Relaxed structures from a DFT study of interstitial H near the interface of amorphous HfO2 on amorphous SiO2

They can include metastable forms and reference structures, such as a clean host or a free molecule. Learned potentials proposed many of the starting structures, and made any amorphous part.

A periodic cell (HHf80O300Si70, net moment 1 μB), relaxed in HSE06:
451
Lattice="11 11 0 -11 11 0 0 0 24.3671" pbc="T T T"
O -3.956 14.673 0.084
O 7.015 14.659 0.056
Hf -2.967 18.349 0.117
Hf -3.007 7.366 0.154
Hf 3.366 10.796 0.229
Si -3.01 13.347 0.178
Si 8.019 13.383 0.18
Hf -7.783 10.754 0.293
O 0.785 19.625 0.431
O 1.135 3.303 0.554
O 1.222 14.281 0.564
O 0.866 8.807 0.662
Hf -6.709 7.603 0.906
Hf 4.334 7.605 0.926
O -3.983 12.224 0.904
O 7.099 12.252 0.951
O -1.681 2.839 1.076
Hf -0.423 4.69 1.133
O -1.69 13.778 1.058
Hf -0.405 15.624 1.136
O -4.805 8.016 1.227
O 6.257 8.047 1.199
Hf -0.224 21.216 1.18
O -9.521 11.287 1.321
O 1.717 11.318 1.311
O -2.026 8.684 1.433
O -2.273 16.798 1.39
O -1.957 19.719 1.382
O -2.322 5.817 1.485
Hf -3.735 10.08 1.507
Hf 7.303 10.107 1.474
Hf -0.122 10.509 1.46
O -7.639 9.278 1.887
O 3.54 9.338 1.864
O -7.091 11.857 1.911
O 4.044 11.945 1.866
O -1.998 11.137 2.003
O 9.169 11.18 1.99
Hf -8.759 13.2 2.094
Hf 2.294 13.166 2.07
O 0.571 5.998 2.266
O 0.625 16.874 2.299
O -6.754 14.309 2.425
O 3.387 6.742 2.477
O 4.171 14.407 2.533
O 3.428 17.704 2.489
Hf -5.342 12.901 2.691
Hf 5.687 12.983 2.711
O -5.213 10.764 2.925
O 5.877 10.836 2.925
O 0.135 12.338 2.901
O -3.635 13.964 2.913
O 0.215 20.086 2.923
O 0.169 9.188 3.039
O 7.436 14.017 2.998
Hf -1.704 1.931 3.093
O 0.316 1.859 3.106
Hf -1.774 12.888 3.112
Hf -3.17 15.934 3.075
O 1.94 3.921 3.181
O -1.15 4.165 3.231
Hf -3.08 4.989 3.235
Hf 1.61 7.696 3.226
O -1.22 15.13 3.189
O -3.477 9.158 3.346
O 7.58 9.185 3.273
Hf 1.616 18.605 3.257
Hf -1.679 8.316 3.435
O 1.462 14.458 3.396
Hf -1.643 19.289 3.437
Hf -7.338 10.466 3.528
Hf 3.743 10.507 3.498
O -5.1 16.457 3.486
Hf 3.818 4.975 3.565
O -5.004 5.498 3.647
Hf 4.019 16.113 3.695
O 2.562 12.068 3.912
O -8.462 12.076 3.973
O -2.729 17.655 4.169
Hf 0.428 5.042 4.276
O -2.658 6.687 4.34
O 8.219 11.612 4.343
Hf 0.329 15.993 4.341
O -0.089 7.137 4.418
O 2.753 8.838 4.441
O -2.844 11.603 4.375
O -0.109 18.107 4.434
O -8.271 8.765 4.487
O -5.642 12.675 4.643
O 5.363 12.725 4.625
O 2.171 16.965 4.599
O 2.17 6.081 4.654
Hf 6.688 10.118 4.827
Hf -4.363 10.131 4.867
Hf 1.109 12.99 4.986
Hf 1.075 1.891 5.107
O -1.041 2.289 5.228
O -6.354 10.182 5.23
O 4.703 10.21 5.206
O -1.026 13.353 5.15
O 3.915 3.927 5.323
O -1.71 9.095 5.349
O 3.869 14.891 5.321
O -3.42 15.39 5.271
O -1.761 20.093 5.316
O 6.148 8.209 5.384
Hf -4.492 17.236 5.44
O -3.33 4.446 5.46
O -4.869 8.191 5.467
O 4.484 6.33 5.572
O 4.483 17.297 5.556
O 1.295 3.833 5.678
Hf -4.442 6.243 5.702
O 0.277 11.19 5.684
O -10.746 11.136 5.838
O 1.258 14.879 5.813
O -0.783 5.3 6.01
O -0.862 16.264 6.042
Hf -6.886 8.368 6.133
Hf 4.136 8.394 6.123
Hf -1.804 11.347 6.084
Hf 9.163 11.387 6.073
Hf -1.142 7.305 6.234
Hf -6.542 13.227 6.346
Hf 4.443 13.211 6.339
Hf -1.249 18.312 6.313
Hf -2.043 14.656 6.494
Hf -1.884 3.645 6.593
Hf 2.778 5.196 6.564
O 2.423 12.648 6.609
Hf 2.735 16.146 6.574
O -3.702 10.652 6.709
O 7.286 10.707 6.671
O -8.554 12.642 6.677
O -3.082 17.57 6.955
O -2.931 6.791 7.063
O 0.484 8.06 7.146
O -2.634 12.839 7.14
O 0.515 19.003 7.11
Hf 0.85 10.1 7.213
O 8.393 12.853 7.206
O 2.799 9.733 7.314
O -8.246 9.743 7.381
Hf 0.821 21.005 7.384
O 3.172 7.033 7.462
O 4.894 11.582 7.533
O 3.178 18.004 7.456
O -6.116 11.59 7.558
O -5.077 13.908 7.601
O 5.914 13.904 7.582
O 9.652 10.211 7.834
O -1.165 10.34 7.769
H -1.727 20.221 7.75
O 3.414 3.701 7.947
O -5.934 8.756 7.892
O 5.088 8.753 7.889
O 3.431 14.683 7.929
O 0.044 3.101 7.978
O 1.268 5.517 8.001
O 0.03 13.995 8.041
O 1.266 16.483 8.032
O -5.154 5.782 8.067
O 5.728 5.748 8.235
Hf -4.224 11.987 8.232
Hf 6.754 12.018 8.245
O -2.213 15.23 8.442
Hf 1.837 2.266 8.53
O -2.181 4.264 8.509
Hf 1.842 13.241 8.506
O 0.947 11.426 8.71
O -10.275 11.531 8.716
Hf 1.681 7.409 8.803
Hf 1.697 18.373 8.791
Hf 4.026 10.345 8.934
Hf -3.25 17.012 8.904
Hf -3.201 6.053 8.954
Hf -6.947 10.34 8.965
Hf -0.155 4.655 9.245
O -1.195 6.517 9.233
Hf 5.113 15.02 9.229
Hf -0.198 15.598 9.196
O -1.227 17.465 9.221
Hf -6.097 7.372 9.33
Hf 4.889 7.37 9.333
Hf -5.9 15.018 9.261
O -7.726 12.241 9.537
O 3.361 12.286 9.511
O 0.439 19.96 9.507
O 3.175 8.52 9.647
O 0.426 8.924 9.621
O -4.897 10.444 9.584
O 6.106 10.466 9.581
O -2.569 12.102 9.644
O -7.807 8.488 9.663
Hf -0.878 10.791 9.737
O 8.456 12.168 9.68
O -4.067 7.619 9.79
O 6.932 7.6 9.79
Hf 10.064 10.903 9.863
O 3.797 16.79 9.916
O 3.721 5.836 9.98
O 5.994 13.23 10.033
O -5.055 13.19 10.061
O -4.132 4.658 10.194
O -4.1 15.596 10.195
O 1.387 3.54 10.305
O 1.397 14.552 10.278
O 1.04 6.239 10.48
O 1.072 17.286 10.493
O 9.066 9.285 10.633
Hf -3.024 13.89 10.581
Hf 7.979 13.962 10.594
O -1.926 9.273 10.673
Hf -0.603 18.677 10.837
O -1.138 3.707 10.904
Hf -0.594 7.659 10.899
O -1.166 14.696 10.872
Hf 7.045 9.345 10.973
Hf -3.936 9.356 10.988
O 4.002 14.647 11.004
O -7.017 14.65 11.03
O -0.157 11.924 11.131
O -0.191 0.893 11.311
O -5.873 8.335 11.288
O 5.118 8.343 11.286
O -7.083 10.587 11.281
O 3.908 10.594 11.263
Hf -6.801 12.674 11.406
Hf 4.191 12.674 11.398
Hf 2.597 16.069 11.447
Hf 2.594 5.09 11.476
O -2.066 6.605 11.84
Hf 0.276 13.64 11.876
O -2.018 17.662 11.874
Hf 0.291 2.657 11.952
Si -6.809 9.3 12.215
Si 4.179 9.315 12.204
O -3.68 10.877 12.175
O 7.356 10.878 12.155
O -8.625 12.917 12.379
O 2.376 12.895 12.35
O -3.149 13.417 12.445
O 7.866 13.435 12.44
O 0.328 18.962 12.527
O 0.372 7.753 12.588
O -5.571 12.562 12.921
O 5.453 12.558 12.889
O 1.052 15.369 12.944
O 0.985 4.378 13.041
O 3.488 5.931 13.03
O -3.737 8.182 12.953
O 7.25 8.204 12.963
O -8.068 8.704 13.03
O 2.902 8.722 12.989
Si 7.014 12.179 13.036
O 3.495 16.885 13.022
Si -4.008 12.178 13.058
Si -2.628 6.999 13.276
Si -2.6 18.068 13.297
O -5.781 9.716 13.43
O 5.21 9.736 13.416
O 0.356 1.973 13.848
Si 1.817 12.434 13.835
O 0.313 12.974 13.769
O 1.851 10.855 13.943
Si -9.135 12.444 13.881
O -9.039 10.868 13.997
O -3.313 5.79 14.089
Si 0.042 7.553 14.141
Si -4.814 8.641 14.136
Si 6.182 8.684 14.149
O -3.275 16.869 14.132
Si 0.054 18.647 14.074
O -1.33 15.188 14.227
O -1.567 7.728 14.261
Si 2.236 9.368 14.335
O -1.547 18.815 14.279
O -1.356 4.163 14.446
Si 4.332 6.071 14.391
O -5.609 7.277 14.39
Si -8.702 9.367 14.382
Si 0.262 15.596 14.39
Si 4.339 17.022 14.384
Si 0.244 4.556 14.525
O 5.373 7.334 14.459
O -3.561 11.899 14.585
O 7.455 11.917 14.57
O -5.912 15.648 14.601
O 5.045 15.578 14.639
O 0.442 17.181 14.585
O 0.42 6.136 14.778
O 0.918 8.655 14.912
O -8.152 13.118 14.945
O 2.782 13.1 14.919
O 0.957 19.669 14.92
Si -2.569 15.782 15.108
Si -2.652 4.803 15.201
O -3.92 9.349 15.278
O 7.102 9.397 15.274
O 3.322 9.361 15.517
O -7.64 9.332 15.596
Si 7.764 10.849 15.716
O -3.746 14.838 15.723
O -3.805 3.813 15.795
O 3.469 6.298 15.762
Si -3.364 10.829 15.752
O 0.724 14.937 15.79
O 3.545 17.324 15.782
O 0.758 3.882 15.9
Si -5.356 14.948 15.955
Si 5.575 14.865 16.003
O 9.338 10.93 16.141
O -1.838 10.9 16.31
O 4.918 13.405 16.299
O -5.977 13.486 16.26
O -2.086 5.677 16.437
Si -7.504 13 16.415
Si 3.358 12.979 16.42
O -1.839 16.46 16.375
O 0.246 12.495 16.813
O 0.436 1.4 16.87
Si 3.388 9.957 17.009
O -4.275 11.224 17.018
O -7.699 11.524 17.002
O 3.025 11.516 16.992
Si -7.613 9.933 17.089
O 7.053 11.248 17.101
Si 0.861 13.993 17.09
Si 0.997 2.918 17.168
Si 4.168 6.188 17.224
O -5.9 15.851 17.206
Si 4.323 17.216 17.21
O 5.022 15.747 17.261
O 2.599 2.919 17.401
O -5.392 7.19 17.375
Si 10.101 11.629 17.401
O 2.458 13.939 17.367
O 4.892 9.923 17.475
Si -1.018 11.702 17.462
O 5.201 7.385 17.558
O -6.22 9.625 17.787
Si -2.115 16.739 17.932
Si -2.009 5.757 18.038
O 2.494 9.054 17.991
O -8.674 9.165 18.032
O -3.467 17.541 18.072
O -1.738 1.773 18.214
Si -4.84 10.3 18.193
Si 6.235 10.371 18.154
O -1.898 12.848 18.222
O 3.037 6.412 18.364
O 0.111 14.517 18.435
O 3.274 17.637 18.359
O 0.286 3.393 18.547
O -0.667 6.523 18.498
O -3.9 9.029 18.529
O 10.404 10.505 18.529
O -0.899 17.605 18.503
Si 6.409 7.499 18.622
O 6.98 9.009 18.608
O -0.584 10.677 18.641
O -2.159 4.286 18.657
O -3.215 6.555 18.679
Si -4.463 7.514 18.658
O -2.334 15.373 18.752
Si -1.353 14.14 19.044
Si -1.221 3.061 19.056
Si 2.655 7.847 19.06
Si 2.598 18.939 19.069
O 5.983 11.273 19.45
O -5.034 11.21 19.491
O 1.209 18.479 19.661
O 1.27 7.664 19.806
Si -0.27 7.261 19.878
Si -0.341 18.213 19.874
Si 9.931 10.204 20.05
O 5.977 7.045 20.121
O -5.212 7.235 20.056
Si -1.09 10.233 20.119
O 3.742 8.32 20.177
O -1.096 8.624 20.169
O -7.48 8.452 20.312
O -1.069 19.608 20.26
O -2.578 10.77 20.431
O 8.455 10.776 20.354
Si 7.041 11.497 20.632
O -1.323 2.868 20.672
Si -3.995 11.491 20.677
O -1.365 13.889 20.657
O -3.821 13.079 20.783
O 7.218 13.079 20.794
O -0.502 6.231 21.111
Si 4.78 7.504 21.117
Si -6.352 7.613 21.123
O -0.559 17.143 21.076
O -0.04 21.939 21.07
O -0.107 10.882 21.236
Si -2.639 2.851 21.622
Si -2.675 13.845 21.618
O 3.959 6.252 21.724
O 3.915 17.296 21.708
O -3.206 4.313 21.994
O 6.374 10.914 21.965
O -4.678 10.961 22.026
O -3.23 15.308 22.001
O -5.628 8.504 22.281
O 5.437 8.463 22.267
O 1.034 18.498 22.503
O 0.998 1.86 22.589
Si -10.563 11.325 22.555
O 1.005 12.883 22.598
Si -0.332 17.562 22.628
Si -0.374 6.655 22.67
O 0.982 7.595 22.692
Si 0.439 11.35 22.674
O -5.817 15.192 22.711
O 5.188 15.23 22.651
O 2.583 4.105 22.801
O 2.59 15.128 22.767
Si 3.87 5.126 22.904
O -9.272 10.275 22.912
Si 3.87 16.154 22.867
Si 6.166 9.72 22.992
Si -4.928 9.757 23.035
O 1.751 10.317 22.998
O -2.478 13.039 23.027
O 8.566 13.063 23.042
Si -4.324 4.614 23.138
O -1.64 7.495 23.138
O -1.57 18.43 23.134
Si -4.326 15.606 23.163
Si 1.609 19.649 23.438
Si 1.926 2.813 23.536
Si 1.983 13.819 23.509
O -4.235 6.136 23.571
Si 1.599 8.73 23.618
O -4.24 17.141 23.566
O -0.258 5.402 23.694
O 10.406 10.961 23.709
O -0.182 16.34 23.681
O -7.827 8.604 23.834
O 7.533 9.348 23.778
O -3.568 9.361 23.827
O 3.201 8.631 23.875
O -0.514 11.075 23.917
O 3.126 12.831 24.098
O 5.306 10.316 24.242
O -7.979 12.818 24.205
O 3.922 5.92 24.301
O -5.841 10.309 24.263
O 3.923 16.921 24.281

A periodic cell (HHf80O300Si70, charge -1), relaxed in HSE06:
451
Lattice="11 11 0 -11 11 0 0 0 24.3671" pbc="T T T"
O -3.988 14.693 0.047
O 7.034 14.697 0.066
Hf -2.961 7.352 0.162
Hf -7.658 10.783 0.218
Hf 3.316 10.782 0.22
Si -3.028 13.384 0.177
Si 7.983 13.379 0.185
Hf -2.971 18.363 0.153
O 0.77 8.767 0.526
O 1.206 3.271 0.559
O 1.192 14.281 0.56
O 0.83 19.773 0.602
Hf -6.667 7.613 0.901
Hf 4.318 7.615 0.887
O -3.987 12.275 0.927
O 7.012 12.274 0.925
O -1.703 2.808 1.071
O -1.715 13.821 1.065
Hf -0.422 15.633 1.149
Hf -0.411 4.621 1.157
O -4.753 8.018 1.208
O 6.229 8.019 1.196
O -9.322 11.285 1.271
O 1.641 11.277 1.261
O -1.976 8.727 1.4
Hf -0.182 10.418 1.368
O -1.988 19.719 1.402
Hf -0.158 21.456 1.419
O -2.279 5.84 1.51
Hf -3.738 10.097 1.478
Hf 7.257 10.098 1.48
O -2.287 16.846 1.512
O -7.5 9.316 1.855
O 3.461 9.304 1.857
O -6.993 11.922 1.864
O 3.98 11.912 1.869
O -1.995 11.156 1.966
O 8.994 11.15 1.971
Hf -8.753 13.12 2.066
Hf 2.22 13.109 2.069
O 0.66 5.859 2.286
O 0.654 16.868 2.28
O 3.447 6.719 2.465
O -6.845 14.405 2.535
O 4.159 14.399 2.53
O 3.44 17.724 2.468
Hf -5.35 12.978 2.715
Hf 5.642 12.972 2.711
O 0.137 1.341 2.871
O -5.154 10.819 2.936
O 5.832 10.814 2.928
O 0.153 12.397 2.888
O 0.205 9.126 2.973
O -3.625 14.031 2.98
O 7.37 14.025 2.978
O 0.184 20.142 3.002
Hf -1.772 1.884 3.105
Hf -1.762 12.892 3.097
O -1.185 4.121 3.218
Hf 1.634 7.627 3.229
O -1.179 15.126 3.217
Hf 1.618 18.638 3.218
Hf -3.094 4.976 3.252
O -3.464 9.144 3.295
O 7.517 9.136 3.294
Hf -3.091 15.982 3.252
O 1.473 3.432 3.401
Hf -1.665 8.297 3.408
O 1.51 14.455 3.411
Hf -1.681 19.292 3.406
Hf -7.265 10.476 3.493
Hf 3.724 10.466 3.494
Hf 4.03 5.119 3.692
O -5.014 5.516 3.651
Hf 4.015 16.107 3.684
O -5.005 16.523 3.655
O -8.463 12.019 3.903
O 2.529 12.009 3.908
Hf 0.391 4.979 4.324
O -2.638 6.686 4.339
Hf 0.396 15.988 4.323
O -0.074 7.105 4.39
O -8.239 8.778 4.434
O 2.761 8.766 4.445
O -2.815 11.603 4.355
O 8.177 11.593 4.355
O -2.646 17.685 4.352
O -0.083 18.108 4.386
O 2.198 5.979 4.579
O -5.67 12.713 4.635
O 5.339 12.707 4.635
O 2.192 16.991 4.58
Hf -4.319 10.099 4.851
Hf 6.672 10.103 4.851
Hf 1.122 1.966 4.998
Hf 1.13 12.979 5.002
O -0.992 2.323 5.148
O -6.308 10.18 5.207
O 4.685 10.174 5.205
O -0.994 13.334 5.166
O 3.883 3.903 5.32
O -1.714 9.104 5.3
O 3.899 14.909 5.33
O -1.733 20.098 5.298
O -3.335 4.445 5.448
O -4.851 8.179 5.459
O 6.157 8.181 5.479
O -3.33 15.444 5.451
O 4.489 6.3 5.581
O 4.47 17.316 5.56
Hf -4.462 6.229 5.731
O -10.706 11.167 5.696
O 0.287 11.176 5.698
Hf -4.442 17.238 5.743
O 1.285 3.878 5.809
O 1.284 14.884 5.814
O -0.814 5.297 6.01
O -0.806 16.311 6.01
Hf -6.881 8.387 6.129
Hf 4.124 8.385 6.147
Hf 9.203 11.331 6.075
Hf -1.798 11.362 6.075
Hf -1.165 7.296 6.194
Hf -1.156 18.316 6.207
Hf -6.556 13.228 6.359
Hf 4.477 13.218 6.371
Hf -1.894 3.601 6.594
Hf 2.754 5.158 6.59
O -8.577 12.651 6.619
O 2.438 12.664 6.617
Hf -1.882 14.634 6.589
Hf 2.764 16.166 6.584
O -3.694 10.676 6.686
O 7.294 10.659 6.689
O -2.934 6.825 7.053
O 0.448 8.046 7.121
O 8.386 12.823 7.131
O -2.617 12.856 7.149
O -2.913 17.799 7.083
O 0.483 19.054 7.1
Hf 0.81 10.082 7.247
O -8.216 9.717 7.345
O 2.754 9.702 7.326
Hf 0.827 21.108 7.269
O 3.146 7.027 7.436
O -6.104 11.58 7.529
O 4.877 11.573 7.532
O 3.185 18.022 7.468
O -5.077 13.907 7.592
O 5.936 13.878 7.631
O 9.827 10.304 7.737
O -1.202 10.352 7.769
O 3.436 3.699 7.931
O -5.914 8.768 7.884
O 5.07 8.766 7.909
O 3.436 14.704 7.939
O -0.004 3.081 7.983
O 1.258 5.521 8.026
O -5.146 5.801 8.017
O 0.019 14.066 8.013
O 1.256 16.521 7.999
O -5.132 16.795 8.072
Hf -4.226 12.004 8.227
Hf 6.781 11.928 8.279
Hf 1.802 2.236 8.51
O -2.193 4.291 8.474
Hf 1.839 13.266 8.502
O -2.172 15.272 8.492
O -10.141 11.482 8.713
O 0.903 11.475 8.698
Hf 1.675 7.426 8.777
Hf 1.666 18.425 8.773
Hf -3.201 6.07 8.931
Hf -6.967 10.347 8.934
Hf 3.974 10.369 8.961
Hf -3.173 17.057 8.979
Hf -0.178 4.65 9.232
Hf -5.874 15.035 9.236
O -1.203 6.519 9.264
Hf -6.096 7.379 9.313
H 8.076 10.057 9.271
Hf 5.119 15.014 9.258
Hf -0.149 15.649 9.252
O -1.171 17.511 9.276
Hf 4.917 7.406 9.362
O -7.669 12.279 9.493
O 3.324 12.302 9.513
O 0.427 8.962 9.563
O -4.891 10.468 9.578
O -2.561 12.146 9.644
O 8.435 12.323 9.635
O 0.412 19.913 9.569
O -7.806 8.491 9.656
O 3.177 8.489 9.659
O 5.907 10.572 9.662
Hf -0.9 10.837 9.741
O -4.065 7.63 9.786
O 6.964 7.63 9.799
Hf 9.934 10.734 9.752
O 3.838 5.794 9.929
O 3.851 16.779 9.942
O -5.025 13.225 10.043
O 5.95 13.267 10.105
O 1.385 3.539 10.25
O -4.141 4.699 10.175
O -4.109 15.64 10.19
O 1.403 14.551 10.291
O 1.087 6.29 10.49
O 1.13 17.243 10.451
O -1.929 9.294 10.648
Hf -3.005 13.929 10.584
Hf 7.964 13.99 10.613
O -1.152 3.763 10.901
Hf -0.576 7.704 10.887
Hf 7.169 9.43 10.859
O -1.136 14.699 10.899
O 9.262 9.264 11.037
Hf -3.941 9.371 10.977
O -7.014 14.642 11
O 3.98 14.641 11.027
Hf -0.532 18.644 10.955
O -0.275 0.934 11.093
O -7.08 10.593 11.245
O -0.171 11.931 11.158
O -5.864 8.345 11.281
O 5.15 8.402 11.252
O 3.797 10.604 11.318
Hf 2.6 5.073 11.443
Hf -6.798 12.675 11.376
Hf 4.223 12.66 11.395
Hf 2.623 16.085 11.449
Hf 0.256 2.601 11.848
O -2.01 17.547 11.838
O -2.004 6.677 11.91
Hf 0.308 13.633 11.922
O 7.327 10.925 12.105
Si -6.81 9.315 12.19
Si 4.21 9.329 12.208
O -3.661 10.89 12.171
O -8.64 12.862 12.317
O 2.388 12.917 12.372
O -3.143 13.437 12.441
O 7.846 13.462 12.469
O 0.373 7.958 12.567
O 0.492 18.596 12.615
O 1.053 4.355 12.933
O 7.299 8.179 12.902
O -5.562 12.568 12.898
O 5.434 12.565 12.93
O 3.495 5.888 13.008
O -3.728 8.226 12.985
O -8.09 8.733 12.975
Si -3.999 12.194 13.048
Si 7.002 12.193 13.034
O 0.991 15.363 13.048
O 3.508 16.934 13.007
O 2.987 8.674 13.052
Si -2.6 18.002 13.245
Si -2.579 7.093 13.333
O -5.79 9.742 13.41
O 5.249 9.741 13.416
O 0.308 1.958 13.75
Si -9.184 12.428 13.814
O 0.347 12.912 13.804
Si 1.869 12.416 13.856
O 1.98 10.841 13.986
O -9.139 10.853 13.968
Si 0.085 7.639 14.109
Si 6.223 8.643 14.072
Si -4.82 8.694 14.15
O -3.3 16.812 14.083
O -1.334 4.186 14.231
O -3.256 5.9 14.176
Si 0.084 18.499 14.155
O -1.52 18.719 14.224
O 5.408 7.288 14.346
O -1.516 7.837 14.309
Si -8.749 9.36 14.33
Si 0.264 4.578 14.376
Si 4.353 6.045 14.36
O -5.623 7.338 14.444
Si 2.339 9.347 14.386
O -1.361 15.156 14.437
Si 4.343 17.07 14.37
Si 0.244 15.533 14.523
O 0.446 6.16 14.6
O -3.548 11.927 14.581
O 7.465 11.879 14.552
O -5.952 15.596 14.621
O 5.104 15.651 14.588
O -8.22 13.119 14.886
O 2.826 13.098 14.943
O 0.427 17.099 14.85
O 0.941 19.633 14.906
O 1.009 8.643 14.955
Si -2.557 4.785 15.126
O 7.114 9.324 15.239
Si -2.65 15.813 15.185
O -3.925 9.408 15.294
O -7.657 9.342 15.512
O 3.397 9.339 15.606
O -3.741 3.843 15.732
Si 7.646 10.806 15.715
Si -3.267 10.861 15.737
O 3.475 17.293 15.739
O 0.72 3.913 15.777
O 3.559 6.352 15.759
O -3.807 14.827 15.782
O 0.734 14.817 15.888
Si 5.646 14.948 15.944
Si -5.428 14.882 15.984
O -1.702 10.908 16.198
O 5.013 13.49 16.244
O 9.162 10.889 16.302
O -6.085 13.421 16.274
O -1.814 5.44 16.401
Si -7.642 12.986 16.385
Si 3.488 12.997 16.405
O -2.085 16.675 16.433
O 0.246 1.478 16.811
O -7.968 11.515 16.942
O 0.422 12.362 16.902
Si -7.627 9.953 16.998
O 6.712 11.199 16.968
O 3.313 11.527 17.011
Si 0.86 2.977 17.079
Si 3.395 9.938 17.096
O -4.014 11.276 17.1
Si 4.321 6.234 17.192
Si 0.983 13.885 17.171
O -5.986 15.761 17.243
O 5.094 15.847 17.197
Si 4.176 17.192 17.2
O 2.458 2.927 17.352
O 5.607 7.202 17.372
Si -0.919 11.612 17.442
O 2.587 13.907 17.399
O -5.774 7.38 17.517
O -6.149 9.904 17.537
Si 9.982 11.683 17.454
O 4.774 9.626 17.824
Si -2.1 5.727 17.953
O -8.551 9.062 17.97
O 2.319 9.175 18.029
Si -2.013 16.753 18.032
O -3.451 6.534 18.077
Si 6.168 10.305 18.173
Si -4.789 10.372 18.164
O -1.763 12.767 18.23
O 9.108 12.829 18.229
O 3.268 6.65 18.342
O 3.048 17.431 18.339
O 0.115 3.502 18.429
O -0.892 6.592 18.544
O 7.106 9.036 18.525
O 0.273 14.377 18.547
O -0.669 17.512 18.499
Si -4.58 7.505 18.594
O -4.005 9.014 18.569
O -0.608 10.514 18.595
O 10.415 10.646 18.623
Si 6.538 7.522 18.653
O -2.168 15.285 18.658
O -3.215 17.559 18.669
O -2.327 4.358 18.769
Si -1.346 3.123 19.048
Si 2.643 18.857 19.038
Si 2.6 7.95 19.065
Si -1.235 14.058 19.061
O -5.041 11.245 19.479
O 6 11.247 19.452
O 1.217 7.498 19.682
O 1.271 18.645 19.799
Si -0.329 7.216 19.907
Si -0.268 18.239 19.882
O -5.03 7.068 20.091
O 5.795 7.242 20.056
O -7.267 8.343 20.146
Si -1.095 10.201 20.111
Si 9.917 10.214 20.106
O -1.09 19.605 20.178
O 3.531 8.462 20.302
O -1.071 8.603 20.298
O -2.585 10.746 20.389
O 8.434 10.76 20.423
O -1.352 2.876 20.661
Si -3.986 11.492 20.658
Si 7.021 11.49 20.658
O -1.337 13.865 20.677
O -3.798 13.077 20.779
O 7.192 13.076 20.799
O -0.519 6.155 21.118
Si -6.228 7.525 21.084
Si 4.646 7.611 21.117
O -0.493 17.197 21.107
O -0.113 10.942 21.167
O -0.097 21.883 21.206
Si -2.662 2.849 21.625
Si -2.66 13.849 21.618
O 3.899 6.294 21.683
O 3.952 17.27 21.686
O -3.214 4.317 21.989
O -4.657 10.942 22.005
O 6.32 10.928 21.985
O -3.217 15.317 21.975
O -5.574 8.476 22.239
O 5.365 8.486 22.294
O 0.999 1.878 22.589
O 1.015 7.538 22.609
Si 0.423 11.365 22.625
O 0.995 12.897 22.582
O -5.814 15.25 22.638
Si -0.339 6.59 22.672
Si -10.566 11.342 22.652
O 5.195 15.223 22.672
Si -0.348 17.609 22.67
O 1.013 18.544 22.663
O 2.585 4.124 22.767
O 2.589 15.13 22.777
Si 3.86 5.16 22.853
O 1.721 10.312 22.927
Si 3.877 16.149 22.87
Si -4.848 9.714 22.999
Si 6.125 9.727 23.011
O -9.26 10.302 22.966
O -2.48 13.057 23.036
O 8.53 13.055 23.041
Si -4.317 4.631 23.143
Si -4.325 15.636 23.124
O -1.602 18.465 23.137
O -1.592 7.442 23.151
Si 1.974 2.813 23.506
Si 1.572 8.717 23.526
Si 1.965 13.823 23.511
O -4.221 6.158 23.558
O -4.217 17.158 23.551
Si 1.593 19.71 23.578
O -0.215 5.354 23.715
O -0.244 16.362 23.705
O 3.162 8.646 23.848
O -3.485 9.335 23.781
O 7.494 9.345 23.782
O -0.549 11.073 23.848
O -7.808 8.634 23.852
O 10.469 11.06 23.882
O -7.888 12.816 24.088
O 3.091 12.818 24.101
O 3.918 5.94 24.256
O -5.715 10.271 24.265
O 5.266 10.296 24.275
O 3.928 16.938 24.266
